Relaxed structures: P63mc CdSe(10-10) on Cmcm SnSe(010)

3 cells of CdSe(10-10) on 5 of SnSe(010), with [1-210] along [100]; the film is strained by +0.0% and −1.7% in the plane and +1.0% along its normal. The learned potential PET-MAD placed the film on the substrate, for up to three pairs of terminations. DFT then relaxed up to 6 Å on each side of the interface, with the rest of the substrate held and the rest of the film rigid, and the same atoms of each slab alone.

The interface (36 Cd, 76 Se and 40 Sn atoms), relaxed in r2SCAN+rVV10:
152
Lattice="0 4.2553 0 -21.142 0 0 0 0 57.6" pbc="T T F"
Sn -20.221 4.089 6.843
Sn -15.993 4.089 6.843
Sn -11.764 4.089 6.843
Sn -7.536 4.089 6.843
Sn -3.308 4.089 6.843
Se -17.95 2.057 7.089
Se -13.722 2.057 7.089
Se -9.493 2.057 7.089
Se -5.265 2.057 7.089
Se -1.036 2.057 7.089
Se -20.069 4.179 9.544
Se -15.841 4.179 9.544
Se -11.612 4.179 9.544
Se -7.384 4.179 9.544
Se -3.156 4.179 9.544
Sn -18.123 1.94 9.792
Sn -13.894 1.94 9.792
Sn -9.666 1.94 9.792
Sn -5.438 1.94 9.792
Sn -1.209 1.94 9.792
Sn -20.085 2.128 12.78
Sn -15.857 2.128 12.78
Sn -11.628 2.128 12.78
Sn -7.4 2.128 12.78
Sn -3.171 2.128 12.78
Se -17.971 0 13.026
Se -13.742 0 13.026
Se -9.514 0 13.026
Se -5.286 0 13.026
Se -1.057 0 13.026
Se -20.085 2.128 15.486
Se -15.857 2.128 15.486
Se -11.628 2.128 15.486
Se -7.4 2.128 15.486
Se -3.171 2.128 15.486
Sn -17.971 0 15.732
Sn -13.742 0 15.732
Sn -9.514 0 15.732
Sn -5.286 0 15.732
Sn -1.057 0 15.732
Sn -20.085 0 18.649
Sn -15.857 0 18.649
Sn -11.628 0 18.649
Sn -7.4 0 18.649
Sn -3.171 0 18.649
Se -17.971 2.128 18.895
Se -13.742 2.128 18.895
Se -9.514 2.128 18.895
Se -5.286 2.128 18.895
Se -1.057 2.128 18.895
Se -20.085 0 21.355
Se -15.857 0 21.355
Se -11.628 0 21.355
Se -7.4 0 21.355
Se -3.171 0 21.355
Sn -17.971 2.128 21.601
Sn -13.742 2.128 21.601
Sn -9.514 2.128 21.601
Sn -5.286 2.128 21.601
Sn -1.057 2.128 21.601
Sn -19.788 2.126 24.527
Sn -11.409 2.126 24.538
Sn -15.659 2.126 24.608
Sn -2.966 2.123 24.613
Se -17.892 4.252 24.59
Se -9.488 4.252 24.598
Sn -7.116 2.124 24.725
Se -5.21 4.251 24.916
Se -1.019 4.251 24.906
Se -13.722 4.252 24.989
Se -19.98 2.124 27.289
Se -15.807 2.123 27.32
Se -11.621 2.124 27.324
Se -3.038 2.122 27.318
Sn -9.306 4.252 27.346
Se -7.386 2.124 27.471
Sn -17.707 4.252 27.453
Sn -0.663 4.254 27.521
Sn -13.425 4.252 27.607
Sn -4.92 4.251 27.692
Se -10.246 4.243 30.34
Se -17.129 4.245 30.365
Cd -14.519 4.244 30.363
Se -3.283 4.244 30.412
Cd -0.702 4.246 30.525
Cd -7.781 4.246 30.918
Se -20.656 2.118 31.556
Cd -17.954 2.118 31.623
Se -13.616 2.116 31.634
Cd -10.969 2.116 31.679
Se -6.533 2.118 31.694
Cd -3.829 2.116 31.773
Se -17.135 2.112 34.146
Cd -14.489 2.116 34.141
Cd -0.302 2.116 34.097
Se -10.072 2.112 34.167
Cd -7.438 2.116 34.191
Se -2.958 2.112 34.233
Se -20.638 4.244 35.443
Cd -17.992 4.239 35.434
Se -13.591 4.244 35.443
Cd -10.945 4.239 35.434
Se -6.543 4.244 35.443
Cd -3.898 4.239 35.434
Se -17.114 4.24 37.927
Cd -14.469 4.244 37.937
Se -10.067 4.24 37.927
Cd -7.421 4.244 37.937
Se -3.019 4.24 37.927
Cd -0.374 4.244 37.937
Se -20.638 2.116 39.228
Cd -17.992 2.111 39.219
Se -13.591 2.116 39.228
Cd -10.945 2.111 39.219
Se -6.543 2.116 39.228
Cd -3.898 2.111 39.219
Se -17.114 2.112 41.712
Cd -14.469 2.116 41.722
Se -10.067 2.112 41.712
Cd -7.421 2.116 41.722
Se -3.019 2.112 41.712
Cd -0.374 2.116 41.722
Se -20.638 4.244 43.013
Cd -17.992 4.239 43.005
Se -13.591 4.244 43.013
Cd -10.945 4.239 43.005
Se -6.543 4.244 43.013
Cd -3.898 4.239 43.005
Se -17.114 4.24 45.498
Cd -14.469 4.244 45.507
Se -10.067 4.24 45.498
Cd -7.421 4.244 45.507
Se -3.019 4.24 45.498
Cd -0.374 4.244 45.507
Cd -18.041 2.111 46.727
Cd -10.994 2.111 46.727
Cd -3.947 2.111 46.727
Se -20.686 2.116 46.83
Se -13.639 2.116 46.83
Se -6.591 2.116 46.83
Se -17.185 2.111 49.24
Se -10.138 2.111 49.24
Se -3.091 2.111 49.24
Cd -14.473 2.113 49.382
Cd -7.426 2.113 49.382
Cd -0.379 2.113 49.382
Cd -18.522 4.238 49.906
Cd -11.475 4.238 49.906
Cd -4.428 4.238 49.906
Se -20.884 4.241 50.772
Se -13.837 4.241 50.772
Se -6.79 4.241 50.772

The strained slab of P63mc CdSe(10-10) alone (36 Cd and 36 Se atoms), relaxed in r2SCAN+rVV10:
72
Lattice="0 4.2553 0 -21.142 0 0 0 0 34.56" pbc="T T F"
Se -17.352 4.238 6.98
Se -10.305 4.24 6.979
Se -3.258 4.24 6.979
Cd -14.989 4.237 7.846
Cd -7.941 4.239 7.844
Cd -0.896 4.238 7.846
Cd -17.99 2.11 8.367
Cd -10.942 2.112 8.368
Cd -3.894 2.112 8.367
Se -20.7 2.111 8.514
Se -13.653 2.112 8.514
Se -6.605 2.112 8.512
Se -17.154 2.11 10.921
Se -10.105 2.11 10.92
Se -3.059 2.11 10.921
Cd -14.512 2.113 11.024
Cd -7.463 2.112 11.024
Cd -0.416 2.112 11.024
Cd -17.984 4.236 12.244
Cd -10.937 4.236 12.244
Cd -3.889 4.236 12.244
Se -20.629 4.241 12.252
Se -13.582 4.241 12.252
Se -6.535 4.241 12.252
Se -17.105 4.237 14.737
Cd -14.46 4.242 14.746
Se -10.058 4.237 14.737
Cd -7.413 4.242 14.746
Se -3.011 4.237 14.737
Cd -0.365 4.242 14.746
Se -20.629 2.114 16.037
Cd -17.984 2.109 16.029
Se -13.582 2.114 16.037
Cd -10.937 2.109 16.029
Se -6.535 2.114 16.037
Cd -3.889 2.109 16.029
Se -17.105 2.11 18.522
Cd -14.46 2.114 18.532
Se -10.058 2.11 18.522
Cd -7.413 2.114 18.532
Se -3.011 2.11 18.522
Cd -0.365 2.114 18.532
Se -20.629 4.241 19.822
Cd -17.984 4.236 19.814
Se -13.582 4.241 19.822
Cd -10.937 4.236 19.814
Se -6.535 4.241 19.822
Cd -3.889 4.236 19.814
Se -17.105 4.237 22.307
Cd -14.46 4.242 22.317
Se -10.058 4.237 22.307
Cd -7.413 4.242 22.317
Se -3.011 4.237 22.307
Cd -0.365 4.242 22.317
Cd -18.033 2.108 23.536
Cd -10.986 2.108 23.536
Cd -3.938 2.108 23.536
Se -20.677 2.114 23.64
Se -13.63 2.114 23.64
Se -6.583 2.114 23.64
Se -17.177 2.109 26.049
Se -10.129 2.109 26.049
Se -3.082 2.109 26.049
Cd -14.465 2.111 26.192
Cd -7.418 2.111 26.192
Cd -0.37 2.111 26.192
Cd -18.514 4.236 26.716
Cd -11.466 4.236 26.716
Cd -4.419 4.236 26.716
Se -20.876 4.239 27.581
Se -13.829 4.239 27.581
Se -6.781 4.239 27.581
